Relaxed structures from a DFT study of an O vacancy near the interface of amorphous HfO2 on amorphous InGaZnO4

They can include metastable forms and reference structures, such as a clean host or a free molecule. Learned potentials proposed many of the starting structures, and made any amorphous part.

A periodic cell (Ga20Hf40In20O159Zn20, charge +1, net moment 1 μB), relaxed in r2SCAN:
259
Lattice="11 0 0 0 11 0 0 0 26.3517" pbc="T T T"
O 7.933 1.048 0.078
O 6.098 8.377 0.087
In 1.762 9.286 0.268
O 4.416 5.708 0.437
O 5.234 0.074 0.479
Ga 0.841 4.337 0.733
O 3.494 8.268 0.672
O 10.314 5.538 0.798
Zn 5.289 2.009 1.049
In 9.585 2.129 0.963
O 0.26 7.901 1.127
O 7.619 9.779 1.541
Zn 7.004 7.487 1.578
O 7.198 5.42 1.661
In 1.903 1.042 1.931
In 4.893 9.58 1.863
In 9.713 9.564 1.873
O 0.785 10.265 1.854
O 0.743 2.837 1.987
O 1.843 5.386 1.966
Zn 7.317 0.59 2.137
O 3.682 2.164 2.2
Ga 9.01 5.49 2.213
In 3.658 6.613 2.194
O 8.816 7.451 2.257
O 6.657 2.407 2.42
Ga 0.704 6.795 2.537
O 9.318 0.766 2.622
O 9.225 3.638 2.645
O 5.39 7.74 2.753
O 3.243 10.466 2.834
Zn 2.974 3.793 2.87
Zn 6.225 4.212 2.901
O 2.051 7.84 3.159
O 4.538 4.923 3.44
O 5.863 10.855 3.445
O 10.467 5.922 3.607
Ga 1.665 9.637 3.583
Zn 4.269 0.972 3.74
In 0.115 3.844 3.807
O 10.374 9.265 3.923
Zn 8.165 2.482 3.952
O 1.244 0.644 4.065
O 2.02 4.021 4.548
O 7.672 5.949 4.473
In 9.122 7.602 4.488
In 10.204 0.369 4.576
In 5.821 7.148 4.698
Ga 6.827 10.369 4.91
O 3.727 6.861 5.008
O 7.291 8.633 4.991
O 10.118 2.637 5.15
O 6.75 3.247 5.108
O 8.173 0.676 5.216
O 3.77 1.775 5.414
O 2.129 9.491 5.44
In 3.687 4.811 5.513
Ga 7.274 4.812 5.885
In 2.047 0.656 6.068
Zn 5.442 2.161 6.175
Ga 3.083 8.091 6.167
O 5.664 5.625 6.337
O 6.022 0.119 6.416
O 9.954 7.543 6.413
O 10.995 10.794 6.446
Zn 0.415 8.852 6.652
O 4.781 8.616 6.79
Ga 10.567 3.081 6.897
Ga 7.786 0.976 7.095
O 0.128 4.803 7.169
O 8.367 4.878 7.344
O 1.847 7.517 7.384
O 0.992 1.988 7.533
O 3.228 4.406 7.537
Ga 9.78 6.071 7.457
Zn 5.769 7.122 7.607
Ga 4.909 10.25 7.626
O 6.5 2.199 7.848
O 9.202 2.152 7.771
O 3.191 10.919 7.781
Zn 1.712 5.689 7.938
O 8.551 10.574 8.008
In 10.46 0.442 8.419
Zn 2.304 2.777 8.624
O 7.284 7.414 8.709
O 0.666 9.646 8.72
In 7.742 3.48 9.001
O 4.582 6.588 9.05
Ga 4.338 4.654 9.1
O 10.366 6.625 9.169
O 5.815 10.556 9.204
In 7.664 9.33 9.339
Ga 2.394 10.169 9.293
O 4.014 2.802 9.521
Zn 5.653 1.538 9.597
Ga 10.909 8.313 9.735
O 6.119 4.608 9.754
O 2.474 5.595 9.848
O 9.488 4.024 9.898
O 3.732 9.108 10.008
Ga 3.288 7.299 10.245
O 2.042 0.465 10.48
O 10.188 0.783 10.48
O 1.405 3.123 10.483
In 6.311 6.633 10.462
Ga 9.68 5.674 10.62
O 9.399 8.89 10.56
O 7.456 2.035 10.703
O 1.437 7.937 10.713
In 10.499 2.809 11.199
O 6.608 8.895 11.159
Ga 5.042 10.031 11.151
Ga 1.74 4.79 11.336
O 4.944 0.957 11.39
In 3.135 2.031 11.439
O 8.17 6.239 11.457
O 4.511 6.808 11.726
Zn 0.71 0.182 11.841
O 10.958 5.102 11.84
In 8.605 0.644 11.992
O 3.284 4.058 12.118
Zn 6.256 2.51 12.21
In 8.421 8.202 12.409
Ga 1.203 7.939 12.52
O 4.391 9.583 12.837
O 10.477 1.567 12.898
Ga 3.829 5.577 12.932
O 2.015 6.311 12.9
O 1.243 9.679 13.057
O 2.236 1.234 13.208
O 8.966 10.007 13.161
O 7.03 1.075 13.305
O 6.028 4.058 13.327
Zn 7.445 5.46 13.344
O 10.545 7.567 13.332
O 7.002 7.307 13.615
Zn 5.315 8.13 13.613
Zn 3.016 10.471 13.772
O 9.166 4.701 13.871
O 0.992 3.849 14.009
Hf 0.104 5.623 14.061
Zn 10.535 9.67 14.112
Hf 0.878 2.008 14.514
O 4.335 5.581 14.635
Hf 6.652 0.968 15.199
Hf 5.486 4.003 15.343
O 4.808 2.058 15.375
O 4.612 7.979 15.449
O 0.118 10.93 15.467
O 10.083 2.459 15.604
O 1.654 6.143 15.626
O 7.292 2.793 15.725
O 2.731 10.487 15.681
Hf 8.876 4.129 15.803
O 10.115 5.875 15.829
O 5.359 10.583 15.948
O 8.15 10.899 15.892
O 6.965 5.293 15.97
O 2.113 2.114 16.174
Hf 3.559 6.469 16.373
Hf 9.634 0.827 16.671
Hf 3.88 0.856 16.756
O 3.982 4.419 16.794
Hf 5.75 8.829 16.876
Hf 1.273 9.795 16.922
O 7.523 7.997 17.032
O 10.674 8.279 17.065
Hf 0.456 6.38 17.263
O 2.354 8.063 17.304
O 0.251 4.221 17.423
Hf 2.126 3.527 17.636
O 8.736 4.641 17.768
Hf 7.247 5.958 17.914
O 4.826 7.253 17.873
O 5.737 1.27 18.026
O 10.642 10.647 18
O 2.53 10.718 18.197
O 9.377 1.935 18.343
Hf 9.067 8.773 18.272
O 3.494 2.213 18.419
O 2.211 5.562 18.449
O 8.049 10.475 18.634
O 5.183 9.71 18.67
O 6.016 4.766 18.756
O 1.114 2.416 19.087
Hf 10.161 3.71 19.136
Hf 5.325 2.985 19.19
O 10.65 6.12 19.221
Hf 3.518 8.5 19.155
O 8.256 7.171 19.259
Hf 6.351 0.156 19.814
Hf 9.699 0.453 19.804
O 1.584 8.002 19.795
Hf 2.555 0.965 19.901
O 9.988 9.153 20.044
O 6.922 2.333 20.215
O 8.685 4.637 20.289
Hf 1.424 5.981 20.332
O 4.6 1.245 20.499
O 3.043 9.977 20.642
O 0.609 0.259 20.685
O 4.182 7.417 20.659
O 9.747 2.279 20.811
O 4.401 3.88 20.8
O 0.422 4.265 20.819
Hf 9.314 6.459 20.916
O 8.132 0.156 21.044
Hf 0.737 9.222 21.209
O 6.028 9.817 21.474
O 2.365 2.15 21.575
Hf 7.752 3.493 21.704
O 0.137 7.061 21.748
Hf 4.578 5.685 21.822
Hf 0.44 2.437 21.928
O 8.091 7.737 21.896
O 6.55 5.235 22.043
O 2.473 5.877 22.047
Hf 4.198 9.263 22.335
Hf 4.255 2.343 22.403
Hf 7.98 9.685 22.434
O 10.146 9.559 22.632
O 8.924 5.366 22.746
O 2.126 8.682 22.653
O 4.085 0.235 22.889
O 6.287 2.506 22.908
O 5.103 7.375 23.105
O 8.87 2.789 23.287
O 4.161 4.283 23.285
O 0.597 0.879 23.472
Hf 7.266 6.655 23.506
Hf 1.528 6.95 23.498
O 0.516 3.487 23.598
O 8.544 0.054 24.056
O 7.264 8.708 24.106
O 3.347 2.123 24.371
Hf 9.713 4.405 24.41
O 4.023 9.268 24.522
Hf 10.44 10.442 24.451
O 6.16 0.323 24.579
Hf 7.42 1.957 24.574
O 0.086 6.032 24.596
O 2.969 6.35 24.719
O 5.915 5.801 24.846
Hf 4.17 0.245 24.941
O 0.623 8.629 24.918
Hf 1.247 2.044 25.036
O 8.541 6.32 25.119
Hf 3.999 4.322 25.27
Hf 4.63 7.407 25.33
O 8.216 3.614 25.578
O 5.565 3.083 25.809
Hf 7.288 10.016 25.803
O 10.74 3.274 25.932
Hf 10.152 7.271 25.887
O 9.313 9.238 25.938
O 10.86 0.767 25.974
O 2.417 0.369 26.13
O 2.253 3.689 26.057
Zn 6.808 4.771 26.252

A periodic cell (Ga20Hf40In20O159Zn20, charge +2), relaxed in r2SCAN:
259
Lattice="11 0 0 0 11 0 0 0 26.3517" pbc="T T T"
O 7.926 1.048 0.091
O 6.09 8.387 0.096
In 1.755 9.299 0.267
O 4.417 5.713 0.446
O 5.234 0.082 0.491
Ga 0.848 4.342 0.736
O 3.485 8.278 0.676
O 10.331 5.555 0.823
Zn 5.284 2.012 1.045
In 9.583 2.133 0.954
O 0.244 7.922 1.137
Zn 7.006 7.497 1.576
O 7.625 9.774 1.55
O 7.203 5.428 1.651
In 1.909 1.048 1.932
In 4.888 9.582 1.862
In 9.716 9.567 1.876
O 0.786 10.275 1.869
O 0.754 2.846 1.999
O 1.845 5.389 1.978
Zn 7.31 0.59 2.129
O 3.685 2.171 2.214
Ga 9.01 5.492 2.221
In 3.646 6.626 2.185
O 8.807 7.448 2.286
O 6.64 2.409 2.442
Ga 0.692 6.796 2.532
O 9.309 0.786 2.633
O 9.222 3.643 2.65
Zn 6.203 4.225 2.843
O 5.384 7.738 2.753
O 3.246 10.472 2.846
Zn 2.969 3.803 2.865
O 2.04 7.839 3.165
O 4.543 4.927 3.457
O 5.867 10.854 3.452
O 10.469 5.921 3.622
Ga 1.669 9.64 3.582
Zn 4.277 0.978 3.743
In 0.113 3.846 3.806
Zn 8.151 2.48 3.938
O 10.36 9.273 3.935
O 1.247 0.651 4.077
O 7.67 5.934 4.483
In 9.114 7.601 4.491
In 10.206 0.376 4.576
O 2.021 4.015 4.553
In 5.817 7.119 4.681
Ga 6.828 10.354 4.912
O 3.725 6.865 5.014
O 7.273 8.613 5.007
O 8.178 0.654 5.226
O 10.123 2.639 5.153
O 6.774 3.208 5.157
O 3.776 1.773 5.427
O 2.123 9.492 5.445
In 3.672 4.822 5.513
Ga 7.271 4.796 5.89
In 2.047 0.654 6.071
Zn 5.452 2.134 6.183
Ga 3.077 8.093 6.171
O 5.656 5.608 6.332
O 6.026 0.103 6.423
O 9.946 7.54 6.417
O 10.992 10.799 6.452
Zn 0.406 8.854 6.642
O 4.77 8.611 6.805
Ga 10.569 3.074 6.898
Ga 7.791 0.966 7.095
O 0.127 4.796 7.173
O 8.364 4.875 7.348
O 1.835 7.51 7.378
O 0.994 1.985 7.538
O 3.227 4.403 7.529
Ga 9.779 6.064 7.455
Zn 5.761 7.111 7.597
Ga 4.906 10.243 7.632
O 9.205 2.146 7.77
O 3.19 10.916 7.781
O 6.505 2.179 7.863
Zn 1.708 5.684 7.943
O 8.555 10.573 8.022
In 10.462 0.44 8.429
Zn 2.301 2.767 8.635
O 7.276 7.406 8.699
O 0.665 9.643 8.717
In 7.747 3.465 9.003
O 4.582 6.577 9.043
Ga 4.335 4.648 9.097
O 10.366 6.617 9.165
O 5.815 10.55 9.206
In 7.66 9.318 9.331
Ga 2.392 10.164 9.293
O 4.014 2.799 9.514
Zn 5.652 1.533 9.602
O 6.122 4.598 9.736
Ga 10.912 8.306 9.726
O 2.476 5.586 9.842
O 9.486 4.015 9.902
O 3.731 9.102 9.999
Ga 3.291 7.291 10.241
O 2.029 0.472 10.462
O 10.186 0.796 10.482
O 1.41 3.129 10.486
In 6.313 6.622 10.455
O 9.399 8.883 10.54
Ga 9.678 5.67 10.616
O 7.455 2.033 10.712
O 1.439 7.929 10.701
Ga 5.042 10.023 11.147
In 10.511 2.825 11.213
O 6.613 8.896 11.15
Ga 1.751 4.798 11.348
O 4.937 0.952 11.383
In 3.132 2.026 11.439
O 8.169 6.24 11.445
O 4.521 6.796 11.709
Zn 0.715 0.187 11.847
O 10.956 5.095 11.831
In 8.611 0.662 12.002
O 3.299 4.049 12.107
Zn 6.256 2.515 12.22
In 8.426 8.201 12.398
Ga 1.208 7.927 12.511
O 4.386 9.574 12.827
O 10.462 1.58 12.895
Ga 3.86 5.56 12.924
O 2.029 6.297 12.871
O 1.245 9.667 13.045
O 8.989 10.007 13.13
O 2.214 1.221 13.191
O 7.023 1.067 13.297
O 6.016 4.073 13.316
O 10.546 7.556 13.312
Zn 7.448 5.466 13.369
O 7.005 7.314 13.602
Zn 5.317 8.136 13.626
Zn 3.015 10.462 13.772
O 9.166 4.694 13.866
O 0.99 3.843 13.987
Hf 0.104 5.619 14.062
Zn 10.54 9.667 14.109
Hf 0.877 2.009 14.523
O 4.341 5.592 14.631
Hf 6.649 0.969 15.198
Hf 5.482 4.006 15.348
O 4.805 2.061 15.367
O 4.612 7.987 15.449
O 0.116 10.928 15.459
O 10.085 2.453 15.601
O 1.65 6.149 15.612
O 7.291 2.796 15.714
O 2.728 10.493 15.674
Hf 8.88 4.126 15.808
O 10.113 5.875 15.823
O 5.357 10.586 15.946
O 8.15 10.897 15.876
O 6.97 5.296 15.959
O 2.113 2.122 16.168
Hf 3.556 6.476 16.369
Hf 9.63 0.822 16.672
Hf 3.881 0.86 16.756
O 3.98 4.425 16.785
Hf 5.752 8.835 16.881
Hf 1.274 9.796 16.92
O 7.523 7.999 17.029
O 10.672 8.28 17.06
Hf 0.455 6.382 17.26
O 2.35 8.062 17.3
O 0.248 4.222 17.416
Hf 2.123 3.531 17.639
O 8.733 4.643 17.767
Hf 7.246 5.962 17.909
O 4.824 7.256 17.869
O 5.737 1.272 18.02
O 10.648 10.65 17.997
O 2.535 10.72 18.193
O 9.377 1.938 18.338
Hf 9.068 8.772 18.272
O 3.494 2.216 18.416
O 2.208 5.564 18.443
O 8.055 10.48 18.623
O 6.014 4.764 18.744
O 5.186 9.711 18.674
O 1.114 2.421 19.087
Hf 10.16 3.712 19.136
Hf 5.326 2.985 19.189
O 10.65 6.122 19.218
Hf 3.519 8.5 19.157
O 8.252 7.171 19.258
Hf 6.352 0.157 19.814
Hf 9.701 0.455 19.801
O 1.585 8.003 19.794
Hf 2.556 0.966 19.899
O 9.991 9.153 20.042
O 6.922 2.333 20.216
O 8.686 4.64 20.292
Hf 1.423 5.982 20.331
O 4.601 1.245 20.498
O 3.043 9.979 20.642
O 0.61 0.262 20.686
O 4.184 7.42 20.66
O 9.748 2.28 20.808
O 4.406 3.883 20.801
O 0.422 4.267 20.819
Hf 9.313 6.464 20.914
O 8.133 0.153 21.039
Hf 0.738 9.223 21.209
O 6.028 9.821 21.477
O 2.367 2.152 21.574
Hf 7.749 3.495 21.701
O 0.138 7.063 21.748
Hf 4.58 5.687 21.822
Hf 0.442 2.438 21.924
O 8.089 7.741 21.897
O 6.552 5.237 22.047
O 2.474 5.878 22.047
Hf 4.197 9.266 22.335
Hf 4.255 2.346 22.402
Hf 7.977 9.688 22.435
O 10.144 9.563 22.634
O 2.125 8.683 22.655
O 8.926 5.376 22.751
O 4.085 0.238 22.892
O 6.287 2.506 22.914
O 5.104 7.379 23.108
O 8.869 2.793 23.284
O 4.162 4.285 23.287
O 0.6 0.882 23.476
Hf 7.267 6.659 23.506
Hf 1.531 6.95 23.495
O 0.517 3.487 23.599
O 8.544 0.061 24.061
O 7.267 8.709 24.113
O 3.348 2.127 24.376
Hf 9.719 4.402 24.401
Hf 10.441 10.447 24.449
O 4.02 9.272 24.526
O 6.16 0.323 24.588
Hf 7.422 1.955 24.572
O 0.088 6.033 24.6
O 2.969 6.353 24.725
O 5.913 5.807 24.849
Hf 4.171 0.248 24.942
O 0.623 8.633 24.922
Hf 1.25 2.051 25.036
O 8.54 6.317 25.132
Hf 4.005 4.326 25.271
Hf 4.627 7.412 25.327
O 8.232 3.603 25.587
O 5.573 3.092 25.818
Hf 7.291 10.015 25.805
O 10.748 3.286 25.941
Hf 10.154 7.273 25.884
O 9.314 9.242 25.944
O 10.86 0.774 25.98
O 2.419 0.375 26.142
O 2.263 3.69 26.069
Zn 6.831 4.78 26.233

A periodic cell (Ga20Hf40In20O159Zn20, charge +2), relaxed in HSE06:
259
Lattice="11 0 0 0 11 0 0 0 26.3517" pbc="T T T"
O 7.961 1.073 0.08
O 6.091 8.412 0.097
In 1.744 9.314 0.278
O 4.384 5.759 0.437
O 5.238 0.1 0.51
Ga 0.825 4.331 0.74
O 3.474 8.307 0.672
O 10.337 5.565 0.821
In 9.626 2.085 0.979
Zn 5.26 2.024 1.075
O 0.22 7.935 1.145
O 7.663 9.785 1.527
O 7.203 5.41 1.632
Zn 6.99 7.469 1.56
In 1.91 1.04 1.949
In 9.717 9.539 1.89
In 4.89 9.585 1.851
O 0.782 10.273 1.883
O 0.747 2.83 2
O 1.834 5.385 1.972
Zn 7.308 0.591 2.115
O 3.66 2.166 2.246
Ga 9.006 5.482 2.207
In 3.625 6.644 2.171
O 8.785 7.43 2.295
O 6.622 2.4 2.473
Ga 0.675 6.787 2.519
O 9.228 3.64 2.641
O 9.302 0.793 2.657
O 5.368 7.739 2.737
Zn 6.202 4.23 2.849
O 3.251 10.462 2.839
Zn 2.966 3.816 2.872
O 2.025 7.832 3.146
O 5.878 10.83 3.45
O 4.535 4.946 3.456
O 10.463 5.909 3.611
Ga 1.691 9.635 3.576
Zn 4.284 0.959 3.749
In 0.108 3.845 3.803
Zn 8.156 2.47 3.936
O 10.306 9.261 3.938
O 1.241 0.624 4.084
O 7.647 5.92 4.476
In 9.085 7.583 4.489
In 10.204 0.352 4.582
O 2.012 4.032 4.554
In 5.806 7.105 4.653
Ga 6.83 10.339 4.918
O 3.725 6.889 5.012
O 7.247 8.592 5.006
O 10.142 2.63 5.145
O 8.184 0.628 5.241
O 6.786 3.198 5.174
O 3.778 1.717 5.444
O 2.113 9.482 5.434
In 3.643 4.865 5.507
Ga 7.253 4.796 5.893
In 2.041 0.63 6.073
Zn 5.459 2.118 6.18
Ga 3.072 8.103 6.178
O 5.642 5.62 6.31
O 6.032 0.089 6.426
O 9.931 7.504 6.4
O 10.986 10.781 6.457
Zn 0.386 8.831 6.627
O 4.749 8.616 6.822
Ga 10.58 3.05 6.891
Ga 7.797 0.956 7.099
O 0.115 4.772 7.196
O 8.345 4.874 7.348
O 1.816 7.496 7.348
O 1.001 1.964 7.528
O 3.229 4.412 7.515
Ga 9.772 6.042 7.457
Zn 5.739 7.112 7.593
Ga 4.899 10.248 7.632
O 9.216 2.134 7.768
O 3.175 10.893 7.781
O 6.518 2.162 7.87
Zn 1.7 5.681 7.949
O 8.545 10.571 8.043
In 10.452 0.42 8.429
Zn 2.302 2.759 8.629
O 7.242 7.423 8.705
O 0.657 9.636 8.732
In 7.742 3.458 8.998
O 4.572 6.571 9.046
Ga 4.33 4.648 9.087
O 10.34 6.608 9.167
O 5.797 10.544 9.207
In 7.643 9.316 9.334
Ga 2.382 10.162 9.3
O 4.013 2.805 9.511
Zn 5.658 1.526 9.614
O 6.122 4.601 9.704
Ga 10.901 8.292 9.725
O 2.475 5.587 9.844
O 9.451 4.015 9.928
O 3.708 9.1 10.026
Ga 3.295 7.284 10.252
In 6.309 6.609 10.44
O 2.027 0.484 10.453
O 10.18 0.803 10.473
O 1.414 3.138 10.476
O 9.383 8.866 10.523
Ga 9.663 5.669 10.629
O 7.45 2.035 10.721
O 1.425 7.912 10.698
O 6.606 8.909 11.148
In 10.523 2.818 11.173
Ga 5.032 10.024 11.155
Ga 1.749 4.802 11.347
O 4.924 0.954 11.388
In 3.129 2.03 11.431
O 8.155 6.258 11.443
O 4.529 6.774 11.7
Zn 0.719 0.195 11.847
O 10.957 5.098 11.824
In 8.621 0.696 12.016
O 3.289 4.045 12.112
Zn 6.261 2.518 12.237
In 8.404 8.229 12.375
Ga 1.204 7.926 12.504
O 4.389 9.579 12.835
O 10.47 1.612 12.871
Ga 3.855 5.556 12.925
O 2.032 6.301 12.864
O 1.246 9.665 13.031
O 9.017 10.02 13.086
O 2.208 1.228 13.179
O 7.035 1.073 13.309
O 6.023 4.082 13.331
O 10.555 7.563 13.319
Zn 7.45 5.496 13.391
O 7.026 7.35 13.608
Zn 5.33 8.153 13.645
Zn 3.003 10.463 13.77
O 9.17 4.708 13.872
O 0.997 3.857 14.005
Hf 0.101 5.626 14.058
Zn 10.54 9.643 14.105
Hf 0.88 2.022 14.514
O 4.356 5.613 14.625
Hf 6.652 0.98 15.207
O 4.819 2.071 15.386
Hf 5.488 4.019 15.353
O 4.629 7.999 15.464
O 0.119 10.912 15.458
O 10.088 2.445 15.588
O 1.652 6.175 15.615
O 7.295 2.804 15.716
O 2.732 10.5 15.68
Hf 8.888 4.125 15.804
O 10.123 5.869 15.823
O 8.152 10.906 15.879
O 6.988 5.299 15.957
O 5.365 10.596 15.964
O 2.116 2.122 16.165
Hf 3.558 6.493 16.366
Hf 9.643 0.816 16.662
Hf 3.882 0.861 16.762
O 3.962 4.444 16.763
Hf 5.761 8.84 16.897
Hf 1.284 9.797 16.925
O 7.527 7.994 17.049
O 10.683 8.274 17.073
Hf 0.458 6.372 17.261
O 2.367 8.076 17.31
O 0.258 4.219 17.413
Hf 2.133 3.536 17.628
O 8.749 4.638 17.762
Hf 7.264 5.952 17.91
O 4.825 7.263 17.872
O 5.741 1.266 18.046
O 10.649 10.642 17.991
O 2.541 10.738 18.191
O 9.398 1.928 18.325
Hf 9.079 8.767 18.279
O 3.506 2.229 18.412
O 2.204 5.565 18.441
O 8.059 10.47 18.631
O 6.019 4.737 18.697
O 5.192 9.706 18.686
O 1.135 2.436 19.089
Hf 10.173 3.702 19.136
Hf 5.332 2.977 19.204
O 10.658 6.114 19.222
Hf 3.531 8.495 19.168
O 8.27 7.164 19.261
Hf 6.36 0.157 19.819
Hf 9.709 0.448 19.792
O 1.597 7.998 19.799
Hf 2.561 0.977 19.9
O 10.001 9.165 20.043
O 6.926 2.331 20.233
O 8.689 4.632 20.286
Hf 1.425 5.979 20.33
O 4.6 1.253 20.505
O 3.047 9.98 20.645
O 0.623 0.262 20.68
O 4.187 7.41 20.665
O 9.776 2.271 20.78
O 4.429 3.891 20.816
O 0.418 4.269 20.829
Hf 9.32 6.45 20.914
O 8.144 0.147 21.037
Hf 0.751 9.225 21.202
O 6.04 9.823 21.483
O 2.371 2.154 21.581
Hf 7.744 3.513 21.705
O 0.146 7.063 21.741
Hf 4.577 5.693 21.847
Hf 0.442 2.436 21.927
O 8.104 7.732 21.901
O 2.473 5.876 22.046
O 6.552 5.252 22.055
Hf 4.205 9.282 22.341
Hf 4.261 2.351 22.411
Hf 7.991 9.677 22.423
O 10.16 9.558 22.636
O 8.919 5.364 22.742
O 2.13 8.689 22.655
O 4.109 0.251 22.905
O 6.304 2.515 22.931
O 5.104 7.396 23.11
O 8.914 2.776 23.234
O 4.163 4.282 23.299
O 0.602 0.883 23.48
Hf 7.268 6.666 23.511
Hf 1.533 6.957 23.484
O 0.522 3.479 23.61
O 8.558 0.056 24.05
O 7.277 8.719 24.106
O 3.338 2.122 24.383
Hf 9.726 4.401 24.38
Hf 10.458 10.438 24.444
Hf 7.483 1.925 24.531
O 4.03 9.291 24.522
O 6.175 0.338 24.611
O 0.096 6.034 24.589
O 2.974 6.371 24.709
O 5.911 5.843 24.859
O 0.639 8.637 24.932
Hf 4.183 0.261 24.955
Hf 1.25 2.051 25.037
O 8.559 6.334 25.114
Hf 3.969 4.359 25.281
Hf 4.623 7.435 25.328
O 8.185 3.627 25.477
Hf 7.314 10.018 25.8
O 5.496 3.154 25.893
O 10.712 3.273 25.95
Hf 10.164 7.275 25.871
O 9.326 9.238 25.921
O 10.878 0.76 25.979
O 2.232 3.699 26.064
O 2.427 0.372 26.159
Zn 6.801 4.75 26.22
